Relaxed structures from a DFT study of the (331)[1-10] symmetric tilt grain boundary in rutile SnO2

They can include metastable forms and reference structures, such as a clean host or a free molecule. Learned potentials proposed many of the starting structures, and made any amorphous part.

One form of the boundary (116 O and 58 Sn atoms), relaxed in r2SCAN:
174
Lattice="6.7311 0 0 3.3656 10.1747 0 2.6053 -0.6173 31.8313" pbc="T T T"
Sn 5.048 5.087 0
O 8.404 8.515 0.176
Sn 1.682 3.585 0.593
O 3.742 3.576 0.567
O 6.354 3.574 0.562
O 5.058 8.787 0.813
Sn 5.049 2.084 1.14
O 8.423 5.544 1.209
Sn 1.681 0.559 1.532
O 3.74 0.558 1.597
O 6.355 0.551 1.59
O 5.05 5.737 1.929
Sn 8.407 9.229 2.121
O 1.673 2.475 2.358
Sn 5.05 7.681 2.54
O 2.991 7.732 2.606
O 7.108 7.719 2.653
O 5.064 2.716 3.112
Sn 8.438 6.196 3.149
O 5.062 9.629 3.249
O 7.101 4.702 3.648
O 3.009 4.667 3.68
Sn 5.058 4.68 3.757
O 8.405 9.951 4.077
Sn 1.665 3.221 4.338
O 4.966 6.665 4.326
O 7.129 1.626 4.896
O 3.003 1.675 4.875
Sn 5.066 1.668 4.929
Sn 1.744 0.127 5.114
O 8.516 6.877 5.067
O 5.155 3.605 5.59
O 6.353 8.84 5.752
Sn 8.406 8.781 5.755
O 3.753 8.969 5.769
O 8.331 3.868 6.191
Sn 4.973 7.35 6.239
O 6.414 5.958 6.557
O 4.932 0.46 6.68
O 3.804 5.701 6.819
Sn 8.481 5.722 6.853
Sn 5.36 4.544 7.474
O 8.771 7.753 7.49
O 4.978 7.946 8.111
O 4.903 2.796 8.351
O 2.644 0.837 8.549
O 7.668 5.059 8.568
Sn 4.603 0.732 8.731
O 6.688 0.543 8.825
Sn 10.086 8.643 8.861
O 4.822 5.227 9.42
Sn 8.091 1.82 9.661
O 8.278 9.012 9.738
O 2.63 3.39 10.147
O 6.77 3.241 10.319
Sn 4.685 3.402 10.328
Sn 8.012 4.916 10.513
O 4.48 8.428 10.563
O 4.591 1.446 10.742
O 9.35 6.507 10.861
Sn 4.715 6.457 11.09
O 6.757 6.509 11.068
O 8.078 1.129 11.541
Sn 8.049 8.009 11.58
O 4.658 4.588 11.963
O 6.705 9.435 12.211
Sn 4.647 9.409 12.344
O 9.323 9.462 12.333
O 8.057 4.31 12.524
Sn 4.631 0.797 12.72
O 4.673 7.448 12.932
O 3.356 2.339 13.228
O 5.957 2.326 13.21
Sn 8.02 2.348 13.215
O 8.062 7.271 13.548
Sn 4.668 3.814 13.868
O 8.043 0.419 14.008
Sn 8.039 5.35 14.296
O 3.362 5.313 14.404
O 5.986 5.313 14.387
O 4.637 0.165 14.694
Sn 4.678 6.826 14.89
O 8.022 3.389 14.99
O 5.98 8.365 15.348
Sn 8.043 8.381 15.313
O 10.102 8.365 15.34
O 4.671 3.104 15.781
Sn 1.303 -0.309 15.916
O 8.031 6.454 16.05
O 2.6 1.192 16.491
Sn 4.659 1.177 16.519
O 6.722 1.192 16.484
O 4.68 6.169 16.842
Sn 8.024 2.732 16.942
O 8.065 9.392 17.137
O 6.716 4.244 17.445
O 9.34 4.244 17.428
Sn 4.663 4.207 17.535
O 4.659 9.139 17.824
Sn 8.034 5.744 17.963
O 4.64 2.287 18.283
Sn 4.682 7.209 18.616
O 6.745 7.231 18.621
O 9.346 7.218 18.603
O 8.029 2.109 18.9
Sn 8.071 8.761 19.111
O 4.645 5.248 19.307
O 3.379 0.095 19.498
Sn 8.055 0.149 19.487
O 5.997 0.123 19.62
O 8.044 4.97 19.869
Sn 4.653 1.548 20.252
O 4.624 8.428 20.29
Sn 7.987 3.1 20.741
O 5.945 3.048 20.763
O 3.352 3.051 20.97
O 8.111 8.112 21.089
O 8.222 1.129 21.269
Sn 4.69 4.641 21.318
Sn 8.017 6.156 21.504
O 5.932 6.316 21.512
O 10.072 6.167 21.684
O 4.424 0.545 22.093
Sn 4.611 7.737 22.17
O 7.88 4.33 22.412
Sn 2.616 0.914 22.97
O 6.014 9.015 23.006
Sn 8.099 8.825 23.1
O 5.034 4.499 23.263
O 10.058 8.72 23.282
O 7.799 6.761 23.48
O 7.724 1.611 23.72
O 3.931 1.805 24.341
Sn 7.342 5.014 24.358
Sn 4.221 3.836 24.978
O 8.898 3.857 25.012
O 7.77 9.097 25.151
O 6.288 3.599 25.274
Sn 7.729 2.207 25.592
O 4.371 5.69 25.64
O 8.949 0.589 26.062
O 6.349 0.717 26.079
Sn 4.296 0.776 26.077
O 7.547 5.952 26.242
Sn 10.958 9.431 26.717
O 4.186 2.68 26.764
O 5.573 7.932 26.936
Sn 7.636 7.889 26.902
O 9.699 7.882 26.956
O 7.736 2.892 27.506
Sn 11.037 6.337 27.493
O 4.297 -0.393 27.754
Sn 7.644 4.878 28.074
O 5.601 4.855 28.183
O 9.693 4.89 28.152
O 7.64 -0.072 28.582
Sn 4.264 3.361 28.683
O 7.638 6.842 28.719
O 5.594 1.838 29.178
O 9.711 1.826 29.226
Sn 7.652 1.877 29.292
O 11.029 7.082 29.474
Sn 4.295 0.329 29.71
O 7.652 3.821 29.902
O 6.347 9.007 30.241
O 8.962 9 30.234
Sn 11.021 8.999 30.3
O 4.279 4.014 30.623
Sn 7.653 7.474 30.691
O 7.644 0.771 31.018
Sn 11.02 5.973 31.239
O 6.348 5.984 31.269
O 8.96 5.982 31.264
O 4.298 1.042 31.655

One form of the boundary (116 O and 58 Sn atoms), relaxed in r2SCAN:
174
Lattice="6.7311 0 -0.0012 3.3656 10.1747 -0.0095 0.7007 4.8055 31.8742" pbc="T T T"
Sn 0 0 0
O 5.421 10.171 0.014
O 3.368 5.23 0.39
Sn 6.742 8.661 0.5
O 6.728 1.941 0.669
Sn 3.374 7.165 1.123
O 5.435 7.161 1.071
O 8.041 7.154 1.069
O 3.36 2.194 1.441
Sn 6.737 5.622 1.554
O 3.334 9.12 1.779
O 1.318 4.117 2.066
Sn 3.37 4.148 2.149
O 5.423 4.119 2.065
O 6.75 9.377 2.429
Sn 6.732 2.622 2.59
O 3.388 6.073 2.89
O 1.292 1.123 3.226
Sn 3.357 1.135 3.21
O 5.424 1.136 3.215
O 6.747 6.252 3.511
Sn 3.334 9.771 3.742
O 3.384 3.095 3.913
Sn 6.711 8.207 4.102
O 4.658 8.258 4.118
O 8.768 8.239 4.25
O 6.737 3.387 4.497
Sn 3.38 6.805 4.859
O 6.76 10.105 4.899
O 2.094 5.301 5.374
Sn 6.787 5.26 5.361
O 4.696 5.309 5.542
O 3.312 10.42 5.714
Sn 3.375 3.714 5.917
O 6.549 7.229 5.891
Sn 6.758 2.202 6.13
O 2.106 2.057 6.164
O 4.703 2.163 6.264
O 3.604 7.808 6.703
Sn 6.783 10.791 6.78
O 6.867 4.026 7.05
Sn 5.404 7.442 7.585
O 5.374 9.518 7.634
Sn 3.289 9.697 7.721
O 3.122 3.913 7.841
O 8.061 9.798 7.891
O 6.929 1.588 8.111
O 7.019 6.748 8.352
Sn 7.286 3.328 9.021
O 4.079 6.581 8.967
Sn 3.763 4.534 9.598
O 5.81 4.531 9.679
O 1.694 4.733 9.84
O 3.605 9.455 9.786
Sn 7.021 6.158 10.224
O 3.639 2.679 10.279
Sn 3.713 7.597 10.694
O 8.389 7.654 10.704
O 5.791 7.767 10.707
O 7.156 2.411 10.898
Sn 7.138 9.11 11.348
O 3.773 5.69 11.381
Sn 3.728 10.651 11.55
O 5.791 10.61 11.584
O 8.396 10.656 11.604
Sn 3.694 2.032 12.134
O 7.02 5.464 12.136
O 3.702 8.758 12.383
Sn 7.082 3.485 12.741
O 2.392 3.51 12.809
O 5.035 3.485 12.78
O 7.098 8.434 13.211
Sn 3.728 5.005 13.296
O 3.726 11.697 13.377
O 2.407 6.522 13.816
O 5.018 6.534 13.844
Sn 7.079 6.477 13.921
O 7.07 11.482 14.131
Sn 3.705 8.046 14.326
O 7.073 4.537 14.56
O 5.019 9.543 14.876
Sn 7.077 9.558 14.914
O 9.137 9.552 14.881
O 3.723 4.319 15.234
Sn 3.718 11.072 15.357
O 7.09 7.606 15.628
O 5.02 12.566 15.943
Sn 7.079 12.563 15.93
O 9.138 12.561 15.926
O 3.702 7.346 16.251
Sn 7.074 3.88 16.522
O 7.069 10.633 16.644
O 1.655 5.4 16.998
Sn 3.715 5.394 16.965
O 5.773 5.409 17.003
O 3.719 10.416 17.319
Sn 7.087 6.906 17.553
O 3.722 3.471 17.748
O 5.773 8.418 18.034
Sn 3.713 8.475 17.957
O 8.385 8.43 18.062
O 7.066 3.255 18.502
Sn 7.064 9.947 18.583
O 3.694 6.518 18.668
O 8.399 11.442 19.069
Sn 3.71 11.467 19.137
O 5.756 11.467 19.099
O 7.09 6.194 19.496
O 3.772 9.488 19.743
Sn 7.098 12.92 19.745
O 2.396 4.296 20.274
O 5.001 4.343 20.295
Sn 7.064 4.301 20.329
Sn 3.654 5.842 20.53
O 7.019 9.262 20.497
O 3.636 12.542 20.981
O 5.001 7.185 21.171
O 2.403 7.298 21.174
Sn 7.079 7.355 21.184
O 7.153 12.273 21.599
Sn 3.77 8.794 21.655
O 9.098 10.22 22.038
O 7.187 5.497 22.093
O 4.982 10.421 22.2
Sn 7.029 10.418 22.281
O 6.713 8.371 22.911
Sn 3.506 11.625 22.857
O 3.772 8.204 23.526
O 3.862 13.364 23.767
O 2.731 5.154 23.988
O 7.67 11.039 24.038
Sn 7.503 5.255 24.158
O 5.418 5.435 24.244
Sn 5.387 7.51 24.294
O 3.925 10.926 24.828
Sn 4.008 4.161 25.098
O 7.188 7.145 25.175
O 6.089 12.789 25.614
Sn 4.034 12.75 25.748
O 8.686 12.896 25.714
O 4.243 7.723 25.987
Sn 7.417 11.239 25.962
O 7.48 4.532 26.164
O 6.096 9.643 26.336
Sn 4.005 9.692 26.518
O 8.697 9.651 26.505
O 4.032 4.847 26.98
Sn 7.412 8.147 27.019
O 4.055 11.565 27.382
O 2.024 6.713 27.629
Sn 4.08 6.745 27.777
O 6.134 6.695 27.761
O 7.408 11.857 27.966
Sn 7.458 5.182 28.137
O 4.045 8.7 28.368
O 5.368 13.817 28.663
Sn 7.435 13.818 28.669
O 9.5 13.829 28.652
O 7.404 8.879 28.989
Sn 4.059 12.33 29.289
O 4.041 5.575 29.449
Sn 7.422 10.804 29.73
O 5.369 10.833 29.814
O 9.474 10.835 29.812
O 7.458 5.832 30.1
Sn 4.055 9.33 30.325
O 7.432 12.758 30.438
O 2.751 7.798 30.81
O 5.356 7.791 30.808
Sn 7.418 7.787 30.756
O 4.064 13.011 31.209
Sn 4.05 6.291 31.379
O 7.424 9.722 31.488
O 8.736 14.956 31.855

One form of the boundary (108 O and 54 Sn atoms), relaxed in r2SCAN:
162
Lattice="6.7311 0 0 3.3656 10.1747 -0.0001 0.2948 -1.8349 29.2668" pbc="T T T"
Sn 0 0 0
O 8.045 10.161 0.044
O 3.342 5.168 0.304
Sn 6.704 8.665 0.503
O 6.709 1.939 0.785
Sn 3.359 7.111 0.965
O 5.416 7.14 1.023
O 8.034 7.166 1.032
O 3.404 2.163 1.458
Sn 6.731 5.685 1.674
O 3.427 9.073 1.682
Sn 3.376 4.115 2.106
O 5.428 4.133 2.116
O 8.045 4.14 2.16
O 6.637 9.358 2.407
Sn 6.742 2.692 2.724
O 3.387 6.046 2.75
O 1.28 1.141 3.199
Sn 3.313 1.076 3.2
O 5.459 1.185 3.426
O 6.7 6.294 3.627
Sn 3.483 9.656 3.603
O 8.792 8.207 3.847
O 3.358 3.054 3.927
O 4.738 8.177 4.147
Sn 6.78 8.268 4.203
Sn 3.294 6.778 4.659
O 6.458 3.275 4.774
O 3.609 0.013 4.876
O 1.899 5.17 5.077
O 4.662 5.325 5.259
O 6.788 -0.019 5.542
Sn 5.592 1.536 5.602
Sn 6.666 5.261 5.597
Sn 3.282 3.945 5.823
O 6.845 7.297 6.09
O 3.914 2.173 6.441
O 2.961 7.584 6.391
O 6.907 1.874 7.109
O 4.996 -0.058 7.498
O 3.167 4.865 7.506
Sn 8.152 8.073 7.479
O 2.339 -0.202 7.686
Sn 0.406 -0.145 7.759
O 6.771 4.782 7.804
Sn 3.528 1.234 8.339
O 3.133 8.337 8.689
Sn 6.85 2.853 8.83
O 2.177 2.709 8.892
O 4.8 2.769 8.937
O 6.991 7.769 9.086
Sn 3.451 4.298 9.35
O 6.875 0.896 9.542
Sn 6.812 5.838 9.75
O 4.772 5.874 9.782
O 8.874 5.845 9.88
O 3.587 0.559 10.254
Sn 3.471 7.347 10.422
O 6.856 3.957 10.527
O 4.827 8.848 10.894
Sn 6.878 8.825 10.983
O 8.913 8.817 11.149
O 3.5 3.657 11.304
Sn 6.877 0.193 11.452
O 6.798 6.879 11.574
O 1.456 1.726 11.96
Sn 3.516 1.709 11.992
O 5.574 1.717 11.997
O 3.541 6.643 12.346
Sn 6.881 3.22 12.507
O 3.453 -0.22 12.714
O 8.175 4.731 13.03
Sn 3.505 4.715 13.071
O 5.567 4.708 13.052
O 6.929 -0.468 13.41
Sn 6.86 6.238 13.546
O 3.501 2.774 13.767
O 8.173 7.753 14.041
O 5.565 7.744 14.102
Sn 3.501 7.751 14.089
O 6.898 2.531 14.452
Sn 3.513 -0.918 14.633
O 3.493 5.809 14.815
O 2.218 0.587 15.225
O 4.826 0.595 15.164
Sn 6.89 0.588 15.178
O 6.89 5.566 15.5
Sn 3.531 2.101 15.721
O 3.462 8.808 15.857
O 2.216 3.608 16.237
O 4.824 3.632 16.215
Sn 6.886 3.625 16.196
O 6.938 8.559 16.552
Sn 3.51 5.119 16.76
O 6.85 1.697 16.921
O 4.817 6.622 17.27
Sn 6.875 6.63 17.275
O 8.935 6.614 17.307
O 3.593 1.461 17.693
Sn 3.514 8.146 17.815
O 6.891 4.682 17.963
O 1.478 -0.477 18.118
Sn 3.513 -0.485 18.284
O 5.564 -0.508 18.373
O 3.535 4.383 18.74
Sn 6.921 0.992 18.845
O 6.804 7.781 19.013
O 1.517 2.495 19.387
Sn 3.579 2.502 19.517
O 5.62 2.466 19.485
O 3.517 7.443 19.724
Sn 6.94 4.042 19.916
O 3.401 0.571 20.181
O 5.591 5.57 20.33
Sn 3.541 5.486 20.437
O 8.214 5.631 20.375
O 7.259 0.003 20.577
Sn 6.864 7.105 20.928
O 3.62 3.558 21.462
Sn 9.986 8.485 21.508
O 8.052 8.542 21.581
Sn 2.24 0.266 21.788
O 7.224 3.475 21.76
O 5.395 8.397 21.769
O 3.485 6.465 22.158
O 6.478 6.167 22.826
O 7.43 0.756 22.875
O 3.547 1.043 23.177
Sn 7.109 4.395 23.444
Sn 3.725 3.079 23.67
Sn 4.799 6.803 23.665
O 3.603 8.359 23.725
O 5.73 3.015 24.008
O 8.493 3.169 24.19
O 6.782 8.327 24.391
O 3.934 5.065 24.493
Sn 7.098 1.562 24.608
Sn 3.611 0.071 25.064
O 5.653 0.162 25.12
O 7.033 5.286 25.34
O 1.599 0.133 25.42
O 3.692 2.046 25.64
Sn 6.908 -1.317 25.664
O 4.932 7.154 25.841
O 9.111 7.199 26.068
Sn 7.078 7.264 26.067
O 7.004 2.294 26.517
Sn 3.649 5.647 26.543
O 3.754 -1.018 26.86
O 2.346 4.2 27.107
O 4.963 4.206 27.151
Sn 7.016 4.225 27.161
O 6.964 -0.733 27.585
Sn 3.661 2.655 27.593
O 6.988 6.176 27.809
O 2.358 1.174 28.235
O 4.975 1.2 28.244
Sn 7.033 1.228 28.301
O 3.682 6.4 28.482
Sn 3.687 -0.325 28.763
O 7.049 3.172 28.963
O 2.346 -1.821 29.223

One form of the boundary (120 O and 60 Sn atoms), relaxed in r2SCAN:
180
Lattice="6.7311 0 0 3.3656 10.1747 0 -0.0037 3.018 32.241" pbc="T T T"
Sn 1.683 5.087 0
O 5.043 8.508 0.159
O 2.984 3.578 0.544
Sn 5.046 3.6 0.603
O 7.108 3.585 0.553
O 8.433 8.793 0.878
Sn 1.676 2.063 1.07
O 5.037 5.56 1.216
O 0.376 0.537 1.591
O 2.995 0.542 1.553
Sn 5.05 0.579 1.58
O 8.433 5.775 1.929
Sn 5.072 9.211 2.084
O 5.036 2.5 2.355
Sn 8.44 7.694 2.621
O 3.763 7.737 2.677
O 6.381 7.718 2.664
O 1.675 2.691 3.011
Sn 5.063 6.204 3.177
O 8.373 9.63 3.319
O 6.372 4.691 3.608
Sn 1.676 4.654 3.659
O 3.731 4.709 3.675
O 5.093 9.908 4.045
Sn 5.038 3.266 4.374
O 8.48 6.621 4.414
Sn 1.668 1.631 4.83
O 3.738 1.676 4.809
O 6.323 1.672 4.77
O 5.095 6.885 5.138
Sn 8.424 10.346 5.174
O 1.72 3.559 5.391
O 2.925 8.779 5.726
Sn 4.983 8.814 5.759
O 7.033 9.266 6.116
O 5.243 4.04 6.17
Sn 8.782 7.076 6.396
O 4.554 10.67 6.568
O 7.454 5.579 6.678
Sn 5.431 5.808 6.995
Sn 1.904 4.058 7.343
O 3.33 5.733 7.27
O 3.245 2.678 7.459
O 5.397 7.861 7.525
O 7.08 2.775 8.063
O 8.295 7.765 8.133
Sn 6.951 9.141 8.249
O 8.378 10.819 8.316
Sn 3.749 10.894 8.591
O 5.772 10.665 8.913
O 6.233 5.586 9.024
Sn 3.735 1.986 9.194
O 3.561 9.127 9.418
O 1.982 4.182 9.474
Sn 6.664 3.731 9.827
O 4.605 3.691 9.864
O 6.765 8.642 10.202
O 6.776 1.801 10.446
Sn 3.374 5.257 10.42
Sn 6.715 6.717 10.768
O 2.054 6.763 10.784
O 4.638 6.758 10.825
O 3.432 1.532 11.177
Sn 3.355 8.353 11.215
O 6.774 4.816 11.547
Sn 6.723 9.738 11.935
O 8.777 9.797 11.905
O 4.689 9.779 11.974
O 3.323 4.54 12.272
Sn 3.378 11.292 12.399
O 6.721 7.778 12.587
O 1.329 2.625 12.935
O 5.446 2.646 12.925
Sn 3.391 2.601 12.968
O 3.352 7.59 13.239
Sn 6.756 4.127 13.513
O 6.751 10.855 13.666
O 5.423 5.627 13.994
O 8.044 5.636 14.032
Sn 3.367 5.67 14.011
O 3.349 10.63 14.351
Sn 6.721 7.145 14.532
O 3.378 3.71 14.705
Sn 3.361 8.674 14.999
O 5.422 8.667 15.049
O 8.03 8.657 15.058
O 6.733 3.455 15.445
Sn 6.73 10.166 15.605
O 3.38 6.741 15.761
Sn -0.002 1.509 16.12
O 2.059 1.509 16.113
O 4.668 1.509 16.128
O 6.713 6.451 16.48
Sn 3.363 3.027 16.636
O 3.36 9.737 16.796
O 2.062 4.535 17.183
O 4.671 4.526 17.192
Sn 6.732 4.519 17.242
O 6.715 9.483 17.536
Sn 3.372 6.048 17.709
O 6.744 2.563 17.89
Sn 6.726 7.523 18.23
O 2.049 7.556 18.209
O 4.67 7.566 18.247
O 3.342 2.338 18.575
Sn 3.337 9.066 18.728
O 6.741 5.603 19.002
O 4.647 10.547 19.316
Sn 6.702 10.592 19.273
O 8.764 10.567 19.306
O 3.372 5.415 19.654
Sn 6.715 1.901 19.842
O 6.77 8.653 19.969
O 1.316 3.396 20.336
O 5.404 3.414 20.267
Sn 3.37 3.455 20.306
O 3.318 8.376 20.694
Sn 6.738 4.84 21.026
O 6.661 11.661 21.064
O 5.455 6.435 21.416
O 8.039 6.43 21.457
Sn 3.378 6.476 21.473
Sn 6.719 7.935 21.821
O 3.317 11.392 21.795
O 3.328 4.55 22.039
Sn 3.429 9.462 22.414
O 5.488 9.502 22.377
O 6.532 4.066 22.823
O 8.111 9.011 22.767
Sn 6.358 11.207 23.047
O 3.86 7.607 23.217
O 4.321 2.528 23.328
Sn 6.343 2.299 23.65
O 1.714 2.374 23.925
Sn 3.142 4.051 23.992
O 1.798 5.428 24.108
O 3.013 10.418 24.178
O 4.696 5.331 24.716
O 6.848 10.515 24.782
Sn 8.188 9.135 24.898
O 6.763 7.46 24.971
Sn 4.662 7.385 25.246
O 2.639 7.614 25.563
O 5.539 2.523 25.673
Sn 1.311 6.117 25.845
O 3.06 3.927 26.125
O 4.85 9.153 26.071
Sn 5.11 4.379 26.482
O 7.168 4.413 26.515
O 8.373 9.634 26.85
Sn 1.669 2.847 27.067
O 4.998 6.308 27.103
O 6.355 11.517 27.432
Sn 8.425 11.562 27.411
O 3.77 11.521 27.471
O 1.613 6.572 27.827
Sn 5.055 9.927 27.867
O 5 3.285 28.196
O 3.721 8.502 28.633
O 6.362 8.484 28.566
Sn 8.417 8.539 28.582
O 1.72 3.562 28.922
Sn 5.03 6.988 29.064
O 8.418 10.502 29.23
Sn 1.653 5.499 29.62
O 3.712 5.475 29.577
O 6.33 5.456 29.564
O 5.057 10.693 29.886
Sn 5.021 3.982 30.157
O 1.66 7.418 30.312
O 9.717 12.656 30.65
Sn 5.042 12.614 30.661
O 7.098 12.651 30.688
O 5.056 7.633 31.025
Sn 8.417 11.13 31.171
O 1.66 4.4 31.363
Sn 5.047 9.593 31.638
O 2.985 9.608 31.688
O 7.109 9.615 31.697
O 5.05 4.685 32.082
